Relaxed structures: P63/mcm Ti5Si3(10-10) on Fm-3m YSb(100)

3 cells of Ti5Si3(10-10) on 6 of YSb(100), with [1-213] along [011]; the film is strained by +4.3% and −3.2% in the plane and +0.2% along its normal. The learned potential PET-MAD placed the film on the substrate, for up to three pairs of terminations. DFT then relaxed up to 6 Å on each side of the interface, with the rest of the substrate held and the rest of the film rigid, and the same atoms of each slab alone.

The interface (24 Sb, 36 Si, 60 Ti and 24 Y atoms), relaxed in r2SCAN+rVV10:
144
Lattice="8.7574 0 0 0 13.136 0 0 0 36" pbc="T T F"
Sb 4.376 0.008 6.569
Sb 8.755 0.008 6.569
Sb 4.376 4.386 6.569
Sb 8.755 4.386 6.569
Sb 4.376 8.765 6.569
Sb 8.755 8.765 6.569
Y 2.186 2.198 6.818
Y 6.564 2.198 6.818
Y 2.186 6.577 6.818
Y 6.564 6.577 6.818
Y 2.186 10.955 6.818
Y 6.564 10.955 6.818
Y 0.001 0.006 9.727
Y 4.379 0.006 9.727
Y 0.001 4.385 9.727
Y 4.379 4.385 9.727
Y 0.001 8.764 9.727
Y 4.379 8.764 9.727
Sb 2.188 2.196 9.807
Sb 6.567 2.196 9.807
Sb 2.188 6.575 9.807
Sb 6.567 6.575 9.807
Sb 2.188 10.953 9.807
Sb 6.567 10.953 9.807
Sb 0.003 4.385 12.702
Sb 8.736 0.01 12.822
Y 6.531 2.191 12.823
Y 2.232 6.579 12.823
Sb 0.028 8.759 12.822
Y 2.201 2.168 12.896
Y 6.562 6.601 12.897
Sb 4.377 8.782 12.917
Y 6.583 10.92 12.878
Y 2.181 10.985 12.877
Sb 4.387 13.123 12.917
Sb 4.381 4.384 12.951
Y 0.006 4.384 15.591
Y 8.374 0.066 15.873
Sb 6.544 2.337 15.86
Sb 2.227 6.43 15.861
Y 0.397 8.701 15.873
Sb 6.798 10.672 16.024
Sb 1.973 11.231 16.024
Y 4.289 0.036 16.066
Y 4.482 8.732 16.066
Sb 1.959 2.083 16.154
Y 4.384 4.383 16.201
Sb 6.812 6.684 16.154
Ti 0.006 2.666 18.256
Ti 0.01 6.101 18.256
Ti 5.787 1.758 18.396
Ti 2.987 7.01 18.396
Ti 2.913 10.485 18.397
Ti 5.86 11.418 18.397
Ti 0.008 10.952 18.509
Ti 1.496 0.007 18.592
Ti 7.277 8.761 18.591
Ti 2.995 2.186 18.724
Ti 5.779 6.581 18.724
Si 7.724 0.235 18.947
Si 1.049 8.533 18.947
Si 6.921 4.234 18.983
Si 1.853 4.533 18.984
Si 4.759 8.96 18.983
Si 4.015 12.943 18.983
Ti 4.387 4.384 19.213
Si 1.077 1.943 20.481
Si 7.698 6.825 20.481
Si 6.974 10.701 20.504
Si 1.799 11.203 20.503
Si 4.715 2.311 20.633
Si 4.058 6.456 20.633
Ti 7.274 2.228 20.792
Ti 1.5 6.54 20.792
Ti 4.387 10.952 20.848
Ti 0.008 4.384 20.89
Ti 2.902 8.793 20.884
Ti 5.872 13.111 20.884
Ti 2.893 0.444 21.375
Ti 5.881 8.323 21.376
Ti 0.033 9.262 21.352
Ti 8.741 12.642 21.352
Ti 2.931 3.845 21.489
Ti 5.843 4.924 21.489
Si 7.247 0.688 23.007
Ti 0.808 2.222 23.014
Si 7.389 3.685 23.02
Si 1.384 5.083 23.021
Ti 7.965 6.546 23.014
Si 1.527 8.08 23.007
Si 4.311 9.445 23.017
Ti 2.116 10.921 23.013
Ti 6.657 10.983 23.014
Si 4.463 12.459 23.017
Ti 5.046 2.118 23.075
Ti 3.728 6.65 23.075
Ti 2.918 0.519 24.65
Ti 2.935 3.872 24.653
Ti 5.837 4.898 24.65
Ti 5.854 8.251 24.653
Ti 8.756 9.276 24.65
Ti 0.016 12.629 24.653
Ti 5.846 0.005 25.137
Ti 0.008 4.384 25.137
Ti 2.927 8.762 25.137
Ti 7.306 2.194 25.17
Ti 1.468 6.573 25.17
Ti 4.387 10.952 25.17
Si 1.061 1.966 25.554
Si 4.794 2.425 25.554
Si 3.98 6.345 25.554
Si 7.713 6.804 25.554
Si 6.899 10.724 25.554
Si 1.875 11.183 25.554
Si 7.701 0.242 26.93
Si 6.909 4.148 26.929
Si 1.863 4.621 26.93
Si 1.07 8.526 26.929
Si 4.782 9 26.93
Si 3.989 12.905 26.929
Ti 2.928 2.194 27.312
Ti 5.847 6.572 27.312
Ti 0.009 10.951 27.312
Ti 1.466 0.006 27.355
Ti 4.386 4.385 27.355
Ti 7.305 8.764 27.355
Ti 5.832 1.661 27.867
Ti 0.02 2.726 27.866
Ti 8.751 6.04 27.867
Ti 2.939 7.105 27.866
Ti 2.913 10.418 27.867
Ti 5.858 11.484 27.866
Ti 3.609 0.031 29.361
Ti 2.244 4.365 29.361
Ti 6.528 4.409 29.361
Ti 5.163 8.743 29.361
Ti 0.69 8.788 29.361
Ti 8.082 13.122 29.361
Si 1.593 1.637 29.484
Si 4.261 2.762 29.484
Si 4.512 6.016 29.484
Si 7.18 7.14 29.484
Si 7.431 10.395 29.484
Si 1.342 11.519 29.484

The strained slab of P63/mcm Ti5Si3(10-10) alone (36 Si and 60 Ti atoms), relaxed in r2SCAN+rVV10:
96
Lattice="8.7574 0 0 0 13.136 0 0 0 25.6" pbc="T T F"
Ti 5.757 1.756 7.263
Ti 0.097 2.631 7.262
Ti 8.676 6.135 7.262
Ti 3.016 7.01 7.263
Ti 2.838 10.513 7.262
Ti 5.935 11.389 7.263
Si 7.701 0.235 7.705
Ti 2.926 2.193 7.68
Si 6.91 4.152 7.702
Si 1.863 4.613 7.702
Ti 5.846 6.572 7.681
Si 1.072 8.531 7.704
Si 4.782 8.992 7.704
Ti 0.007 10.95 7.68
Si 3.991 12.91 7.704
Ti 1.467 0.003 7.758
Ti 4.386 4.382 7.759
Ti 7.305 8.761 7.758
Si 1.111 1.972 9.469
Si 4.741 2.412 9.469
Si 4.03 6.351 9.47
Si 7.661 6.791 9.47
Si 6.949 10.73 9.47
Si 1.822 11.17 9.469
Ti 5.846 0.003 9.688
Ti 7.305 2.193 9.669
Ti 0.008 4.382 9.687
Ti 1.467 6.572 9.669
Ti 2.927 8.761 9.688
Ti 4.386 10.95 9.669
Ti 2.946 0.47 10.242
Ti 2.906 3.915 10.242
Ti 5.866 4.849 10.242
Ti 5.825 8.294 10.243
Ti 0.028 9.228 10.242
Ti 8.744 12.672 10.243
Si 7.213 0.672 11.88
Ti 5.058 2.148 11.925
Ti 0.794 2.238 11.925
Si 7.397 3.714 11.88
Si 1.375 5.05 11.88
Ti 7.977 6.527 11.925
Ti 3.713 6.616 11.925
Si 1.559 8.093 11.88
Si 4.294 9.429 11.88
Ti 2.139 10.906 11.925
Ti 6.633 10.995 11.925
Si 4.478 12.472 11.88
Ti 2.917 0.517 13.523
Ti 2.934 3.87 13.526
Ti 5.836 4.896 13.523
Ti 5.853 8.249 13.526
Ti 8.755 9.275 13.523
Ti 0.015 12.627 13.526
Ti 5.846 0.003 14.009
Ti 7.305 2.193 14.043
Ti 0.007 4.382 14.009
Ti 1.467 6.571 14.043
Ti 2.926 8.761 14.009
Ti 4.386 10.95 14.043
Si 1.06 1.965 14.426
Si 4.793 2.424 14.426
Si 3.979 6.343 14.426
Si 7.712 6.802 14.426
Si 6.898 10.722 14.426
Si 1.874 11.181 14.426
Si 7.7 0.241 15.802
Si 6.908 4.146 15.802
Si 1.862 4.619 15.802
Si 1.069 8.525 15.802
Si 4.781 8.998 15.802
Si 3.989 12.903 15.802
Ti 1.466 0.005 16.227
Ti 2.927 2.192 16.185
Ti 4.385 4.383 16.227
Ti 5.846 6.571 16.185
Ti 7.304 8.762 16.227
Ti 0.008 10.949 16.185
Ti 5.831 1.659 16.74
Ti 0.019 2.725 16.739
Ti 8.75 6.038 16.74
Ti 2.938 7.103 16.739
Ti 2.912 10.417 16.74
Ti 5.857 11.482 16.739
Ti 3.608 0.029 18.233
Ti 2.243 4.363 18.234
Ti 6.527 4.408 18.233
Ti 5.162 8.742 18.234
Ti 0.689 8.786 18.233
Ti 8.081 13.12 18.234
Si 1.592 1.636 18.357
Si 4.26 2.76 18.357
Si 4.511 6.014 18.357
Si 7.18 7.139 18.357
Si 7.43 10.393 18.357
Si 1.341 11.518 18.357

The interface (24 Sb, 36 Si, 60 Ti and 24 Y atoms), relaxed in r2SCAN+rVV10:
144
Lattice="8.7574 0 0 0 13.136 0 0 0 36" pbc="T T F"
Sb 4.376 0.008 6.508
Sb 8.755 0.008 6.508
Sb 4.376 4.386 6.508
Sb 8.755 4.386 6.508
Sb 4.376 8.765 6.508
Sb 8.755 8.765 6.508
Y 2.186 2.198 6.757
Y 6.564 2.198 6.757
Y 2.186 6.577 6.757
Y 6.564 6.577 6.757
Y 2.186 10.955 6.757
Y 6.564 10.955 6.757
Y 0.001 0.006 9.666
Y 4.379 0.006 9.666
Sb 2.188 2.196 9.747
Sb 6.567 2.196 9.747
Y 0.001 4.385 9.666
Y 4.379 4.385 9.666
Sb 2.188 6.575 9.747
Sb 6.567 6.575 9.747
Y 0.001 8.764 9.666
Y 4.379 8.764 9.666
Sb 2.188 10.953 9.747
Sb 6.567 10.953 9.747
Sb 0 8.752 12.731
Sb 4.38 8.775 12.731
Sb 4.372 0.02 12.759
Y 6.569 2.196 12.83
Sb 0.008 4.372 12.76
Y 2.203 6.569 12.782
Y 6.56 6.569 12.774
Y 2.177 10.959 12.781
Y 6.578 10.959 12.773
Sb 8.753 0.033 12.869
Y 2.19 2.196 12.886
Sb 4.385 4.359 12.869
Y 0.035 4.448 15.788
Sb 2.277 6.592 15.795
Sb 6.618 6.623 15.813
Y 0 8.762 15.779
Y 4.383 8.766 15.778
Sb 2.106 10.935 15.793
Sb 6.522 10.905 15.812
Y 4.346 13.078 15.786
Y 4.457 4.487 16.049
Y 8.684 13.039 16.049
Sb 6.57 2.195 16.059
Sb 2.192 2.196 16.362
Si 6.481 0.575 18.42
Si 6.67 3.818 18.42
Ti 4.34 2.143 18.464
Ti 0.051 2.249 18.464
Si 0.529 5.09 18.489
Ti 7.173 6.584 18.5
Ti 2.902 6.688 18.511
Si 0.721 8.095 18.504
Si 3.673 9.431 18.505
Ti 1.495 10.84 18.509
Ti 5.975 10.944 18.499
Si 3.864 12.44 18.49
Ti 2.217 0.515 20.01
Ti 2.175 3.877 20.009
Ti 5.078 4.909 20.006
Ti 8.072 12.619 20.005
Ti 5.131 8.223 20.102
Ti 8.02 9.305 20.1
Ti 6.575 2.196 20.5
Ti 2.197 8.764 20.538
Ti 5.144 0.018 20.596
Ti 8.007 4.375 20.596
Ti 0.724 6.566 20.612
Ti 3.669 10.963 20.612
Si 0.346 1.956 20.949
Si 4.047 2.436 20.949
Si 3.261 6.352 20.976
Si 6.958 6.787 20.995
Si 6.194 10.741 20.994
Si 1.132 11.176 20.974
Si 7.003 0.253 22.351
Si 6.149 4.141 22.35
Si 1.127 4.596 22.361
Si 0.35 8.548 22.372
Si 4.044 8.981 22.373
Si 3.268 12.934 22.36
Ti 0.755 0.005 22.73
Ti 3.639 4.388 22.731
Ti 2.196 2.196 22.755
Ti 5.112 6.569 22.781
Ti 6.576 8.764 22.751
Ti 8.039 10.96 22.781
Ti 5.117 1.686 23.249
Ti 8.034 2.707 23.25
Ti 8.032 6.048 23.274
Ti 2.188 7.077 23.274
Ti 2.205 10.452 23.273
Ti 5.119 11.48 23.274
Ti 3.008 0.026 24.892
Si 0.825 1.521 24.893
Si 3.57 2.873 24.892
Ti 1.387 4.362 24.893
Ti 5.927 4.405 24.892
Si 3.744 5.9 24.893
Si 6.489 7.252 24.892
Ti 4.306 8.74 24.893
Ti 0.088 8.783 24.892
Si 6.663 10.278 24.893
Si 0.651 11.63 24.892
Ti 7.225 13.119 24.893
Ti 5.121 1.707 26.49
Ti 8.033 2.687 26.493
Ti 8.04 6.085 26.49
Ti 2.194 7.065 26.493
Ti 2.202 10.464 26.49
Ti 5.114 11.444 26.493
Ti 2.197 2.196 27.035
Ti 5.116 6.575 27.035
Ti 8.035 10.954 27.035
Ti 0.739 0.006 27.093
Ti 3.658 4.385 27.093
Ti 6.577 8.764 27.093
Si 6.946 0.234 27.367
Si 6.209 4.162 27.368
Si 1.108 4.612 27.367
Si 0.371 8.541 27.368
Si 4.027 8.991 27.367
Si 3.29 12.92 27.368
Si 0.365 1.987 28.929
Si 4.034 2.405 28.925
Si 3.284 6.366 28.929
Si 6.953 6.784 28.925
Si 6.204 10.744 28.929
Si 1.115 11.162 28.925
Ti 6.578 2.195 29.092
Ti 0.74 6.574 29.092
Ti 3.659 10.953 29.092
Ti 5.117 0.007 29.166
Ti 8.037 4.385 29.166
Ti 2.198 8.764 29.166
Ti 2.246 0.433 29.566
Ti 2.152 3.958 29.564
Ti 5.165 4.812 29.566
Ti 5.071 8.337 29.564
Ti 8.084 9.191 29.566
Ti 7.99 12.715 29.564

The strained slab of P63/mcm Ti5Si3(10-10) alone (36 Si and 60 Ti atoms), relaxed in r2SCAN+rVV10:
96
Lattice="8.7574 0 0 0 13.136 0 0 0 25.6" pbc="T T F"
Si 6.417 0.571 7.199
Si 6.742 3.821 7.198
Si 0.576 4.949 7.199
Si 0.9 8.197 7.198
Si 3.498 9.329 7.198
Si 3.821 12.577 7.198
Ti 4.421 2.21 7.338
Ti 8.736 2.181 7.338
Ti 2.896 6.56 7.338
Ti 7.338 6.589 7.338
Ti 5.816 10.939 7.338
Ti 1.501 10.967 7.338
Ti 2.217 0.536 8.833
Ti 2.181 3.854 8.833
Ti 5.136 4.914 8.833
Ti 5.101 8.233 8.833
Ti 8.055 9.293 8.834
Ti 8.02 12.611 8.834
Ti 6.578 2.195 9.348
Ti 0.74 6.574 9.348
Ti 3.659 10.952 9.348
Ti 5.119 0.006 9.377
Ti 8.038 4.384 9.379
Ti 2.199 8.763 9.377
Si 0.348 1.955 9.772
Si 4.051 2.435 9.772
Si 3.267 6.334 9.772
Si 6.97 6.813 9.772
Si 6.186 10.713 9.772
Si 1.132 11.192 9.772
Si 6.978 0.239 11.156
Si 6.178 4.152 11.156
Si 1.139 4.617 11.156
Si 0.34 8.53 11.156
Si 4.058 8.996 11.156
Si 3.26 12.909 11.156
Ti 0.74 0.006 11.537
Ti 3.659 4.384 11.537
Ti 6.578 8.763 11.537
Ti 2.199 2.195 11.564
Ti 5.118 6.574 11.564
Ti 8.037 10.953 11.564
Ti 5.121 1.683 12.066
Ti 8.035 2.707 12.067
Ti 8.04 6.062 12.066
Ti 2.197 7.086 12.067
Ti 2.202 10.441 12.066
Ti 5.116 11.464 12.067
Ti 3.01 0.025 13.686
Si 0.827 1.52 13.686
Si 3.572 2.871 13.686
Ti 1.389 4.361 13.687
Ti 5.929 4.403 13.686
Si 3.746 5.898 13.686
Si 6.491 7.25 13.686
Ti 4.308 8.739 13.687
Ti 0.09 8.782 13.686
Si 6.665 10.277 13.686
Si 0.653 11.629 13.686
Ti 7.227 13.118 13.687
Ti 5.123 1.705 15.283
Ti 8.035 2.685 15.286
Ti 8.042 6.084 15.283
Ti 2.196 7.064 15.286
Ti 2.204 10.463 15.283
Ti 5.115 11.443 15.286
Ti 2.199 2.195 15.828
Ti 5.118 6.574 15.828
Ti 8.037 10.952 15.828
Ti 0.741 0.005 15.886
Ti 3.66 4.384 15.886
Ti 6.579 8.762 15.886
Si 6.948 0.232 16.16
Si 6.211 4.161 16.161
Si 1.11 4.611 16.16
Si 0.373 8.54 16.161
Si 4.029 8.99 16.16
Si 3.292 12.918 16.161
Si 0.367 1.986 17.722
Si 4.036 2.404 17.718
Si 3.286 6.364 17.722
Si 6.955 6.782 17.718
Si 6.205 10.743 17.722
Si 1.117 11.161 17.718
Ti 6.58 2.194 17.885
Ti 0.742 6.573 17.885
Ti 3.661 10.951 17.885
Ti 5.119 0.005 17.96
Ti 8.039 4.384 17.96
Ti 2.2 8.763 17.96
Ti 2.248 0.432 18.359
Ti 2.154 3.957 18.358
Ti 5.167 4.811 18.359
Ti 5.073 8.335 18.358
Ti 8.086 9.189 18.359
Ti 7.992 12.714 18.358

The interface (24 Sb, 36 Si, 60 Ti and 24 Y atoms), relaxed in r2SCAN+rVV10:
144
Lattice="8.7574 0 0 0 13.136 0 0 0 38.4" pbc="T T F"
Sb 4.376 0.008 7.612
Sb 8.755 0.008 7.612
Sb 4.376 4.386 7.612
Sb 8.755 4.386 7.612
Sb 4.376 8.765 7.612
Sb 8.755 8.765 7.612
Y 2.186 2.198 7.861
Y 6.564 2.198 7.861
Y 2.186 6.577 7.861
Y 6.564 6.577 7.861
Y 2.186 10.955 7.861
Y 6.564 10.955 7.861
Y 0.001 0.006 10.77
Y 4.379 0.006 10.77
Sb 2.188 2.196 10.85
Sb 6.567 2.196 10.85
Y 0.001 4.385 10.77
Y 4.379 4.385 10.77
Sb 2.188 6.575 10.85
Sb 6.567 6.575 10.85
Y 0.001 8.764 10.77
Y 4.379 8.764 10.77
Sb 2.188 10.953 10.85
Sb 6.567 10.953 10.85
Sb 4.402 0.003 13.771
Sb 4.382 4.367 13.782
Sb 0.001 0.023 13.851
Y 2.192 2.165 13.935
Y 6.589 2.207 13.93
Sb 0.016 4.364 13.88
Y 2.187 6.58 13.949
Y 6.577 6.568 13.95
Sb 4.392 8.751 13.878
Y 2.192 10.944 13.907
Y 6.603 10.927 13.921
Sb 0.01 8.744 13.975
Y 4.247 4.329 16.719
Y 4.567 13.079 16.703
Y 0.066 4.361 16.916
Y 4.367 8.824 16.939
Y 8.746 13.118 16.888
Sb 6.652 10.917 17.031
Sb 2.276 11.092 16.952
Sb 6.411 6.424 17.129
Sb 2.22 6.555 17.094
Y 0.063 8.747 17.147
Sb 2.339 1.996 17.286
Sb 6.508 2.281 17.299
Si 2.576 8.48 19.396
Si 6.456 8.837 19.351
Ti 4.46 2.078 19.524
Si 3.445 4.478 19.484
Si 5.471 12.773 19.478
Si 0.391 0.072 19.578
Si 8.548 4.117 19.589
Ti 5.979 4.277 19.552
Ti 1.559 10.883 19.619
Ti 2.948 13.057 19.579
Ti 7.494 6.448 19.681
Ti 4.59 6.875 19.812
Ti 7.446 11.263 19.939
Ti 1.579 2.51 20.048
Ti 1.534 6.06 20.048
Ti 7.343 1.675 20.069
Ti 0.125 8.693 20.157
Ti 4.509 10.258 20.322
Si 3.102 1.483 21.8
Si 5.816 2.755 21.788
Si 5.99 5.849 21.78
Si 2.898 11.539 21.828
Ti 3.656 4.29 21.927
Si 8.726 6.96 21.902
Ti 6.549 8.62 21.896
Ti 2.395 8.732 21.916
Si 0.241 10.443 21.881
Ti 5.268 13.105 21.921
Ti 8.139 4.289 21.965
Ti 0.777 13.102 21.967
Ti 7.37 1.628 23.491
Ti 1.541 2.639 23.483
Ti 1.554 5.976 23.543
Ti 4.451 7.022 23.475
Ti 4.46 10.398 23.508
Ti 7.352 11.421 23.508
Ti 0.073 8.701 23.894
Ti 4.456 2.136 23.967
Ti 5.904 4.314 23.992
Ti 7.348 6.495 24
Ti 1.551 10.912 24.015
Ti 2.999 13.091 24.011
Si 0.469 0.164 24.414
Si 8.439 4.106 24.413
Si 3.388 4.542 24.414
Si 2.601 8.485 24.413
Si 6.307 8.921 24.414
Si 5.52 12.864 24.413
Si 2.601 1.92 25.802
Si 6.306 2.352 25.803
Si 5.521 6.298 25.802
Si 0.468 6.73 25.803
Si 8.44 10.677 25.802
Si 3.387 11.109 25.803
Ti 0.075 2.136 26.173
Ti 1.534 4.325 26.214
Ti 2.994 6.514 26.173
Ti 4.453 8.704 26.214
Ti 5.914 10.893 26.173
Ti 7.372 13.083 26.214
Ti 4.435 0.447 26.703
Ti 4.47 3.818 26.705
Ti 7.354 4.826 26.703
Ti 7.389 8.197 26.705
Ti 1.515 9.204 26.703
Ti 1.551 12.575 26.705
Si 0.001 0.602 28.326
Ti 6.534 2.101 28.299
Ti 2.373 2.171 28.299
Si 0.15 3.674 28.327
Si 2.92 4.981 28.326
Ti 0.696 6.48 28.299
Ti 5.293 6.55 28.299
Si 3.069 8.053 28.327
Si 5.839 9.359 28.326
Ti 3.615 10.859 28.299
Ti 8.212 10.929 28.299
Si 5.988 12.431 28.327
Ti 4.452 0.446 29.983
Ti 4.464 3.837 29.98
Ti 7.372 4.824 29.983
Ti 7.383 8.215 29.98
Ti 1.533 9.203 29.983
Ti 1.545 12.594 29.98
Ti 0.075 2.14 30.422
Ti 1.534 4.328 30.436
Ti 2.994 6.519 30.422
Ti 4.454 8.707 30.436
Ti 5.913 10.897 30.422
Ti 7.373 13.086 30.436
Si 2.594 1.97 30.85
Si 6.318 2.311 30.849
Si 5.513 6.349 30.85
Si 0.479 6.69 30.849
Si 8.432 10.728 30.85
Si 3.399 11.069 30.849

The strained slab of P63/mcm Ti5Si3(10-10) alone (36 Si and 60 Ti atoms), relaxed in r2SCAN+rVV10:
96
Lattice="8.7574 0 0 0 13.136 0 0 0 25.6" pbc="T T F"
Si 0.501 0.118 7.046
Si 8.459 4.103 7.047
Si 3.421 4.496 7.046
Si 2.62 8.482 7.047
Si 6.34 8.876 7.046
Si 5.54 12.861 7.047
Ti 4.478 2.11 7.419
Ti 7.397 6.489 7.419
Ti 1.559 10.868 7.419
Ti 5.939 4.296 7.478
Ti 0.101 8.674 7.478
Ti 3.02 13.053 7.477
Ti 7.405 1.609 7.914
Ti 1.556 2.611 7.915
Ti 1.567 5.988 7.915
Ti 4.475 6.99 7.915
Ti 4.486 10.367 7.915
Ti 7.394 11.368 7.914
Si 3.101 1.476 9.558
Si 5.856 2.736 9.559
Ti 3.663 4.253 9.597
Ti 8.212 4.336 9.597
Si 6.021 5.856 9.558
Si 0.017 7.114 9.559
Ti 6.582 8.632 9.597
Ti 2.374 8.715 9.597
Si 0.182 10.234 9.558
Si 2.936 11.494 9.559
Ti 0.743 13.01 9.597
Ti 5.293 13.094 9.597
Ti 7.406 1.599 11.21
Ti 1.549 2.611 11.211
Ti 1.568 5.978 11.211
Ti 4.468 6.989 11.211
Ti 4.487 10.356 11.21
Ti 7.387 11.368 11.211
Ti 4.479 2.105 11.689
Ti 5.937 4.295 11.71
Ti 7.398 6.484 11.69
Ti 0.099 8.674 11.711
Ti 1.56 10.862 11.689
Ti 3.018 13.052 11.711
Si 0.492 0.133 12.108
Si 8.463 4.076 12.106
Si 3.412 4.512 12.108
Si 2.625 8.455 12.106
Si 6.331 8.891 12.108
Si 5.544 12.833 12.106
Si 2.625 1.89 13.496
Si 6.33 2.321 13.497
Si 5.545 6.268 13.496
Si 0.492 6.7 13.497
Si 8.464 10.647 13.496
Si 3.411 11.079 13.497
Ti 0.099 2.105 13.867
Ti 1.558 4.295 13.908
Ti 3.019 6.484 13.867
Ti 4.477 8.674 13.908
Ti 5.938 10.863 13.867
Ti 7.396 13.052 13.908
Ti 4.458 0.417 14.397
Ti 4.494 3.788 14.398
Ti 7.378 4.795 14.397
Ti 7.413 8.166 14.398
Ti 1.539 9.174 14.397
Ti 1.575 12.545 14.398
Si 0.025 0.572 16.02
Ti 2.397 2.141 15.992
Ti 6.558 2.071 15.992
Si 0.174 3.644 16.02
Si 2.944 4.95 16.02
Ti 0.72 6.45 15.992
Ti 5.317 6.52 15.992
Si 3.093 8.022 16.02
Si 5.863 9.329 16.02
Ti 3.639 10.828 15.992
Ti 8.236 10.898 15.992
Si 6.012 12.401 16.02
Ti 4.476 0.416 17.676
Ti 4.488 3.806 17.674
Ti 7.396 4.794 17.676
Ti 7.407 8.185 17.674
Ti 1.557 9.173 17.676
Ti 1.569 12.564 17.674
Ti 0.099 2.11 18.116
Ti 1.558 4.298 18.13
Ti 3.018 6.488 18.116
Ti 4.478 8.677 18.13
Ti 5.937 10.867 18.116
Ti 7.397 13.055 18.13
Si 2.618 1.94 18.544
Si 6.342 2.281 18.542
Si 5.537 6.319 18.544
Si 0.503 6.66 18.542
Si 8.456 10.698 18.544
Si 3.423 11.039 18.542
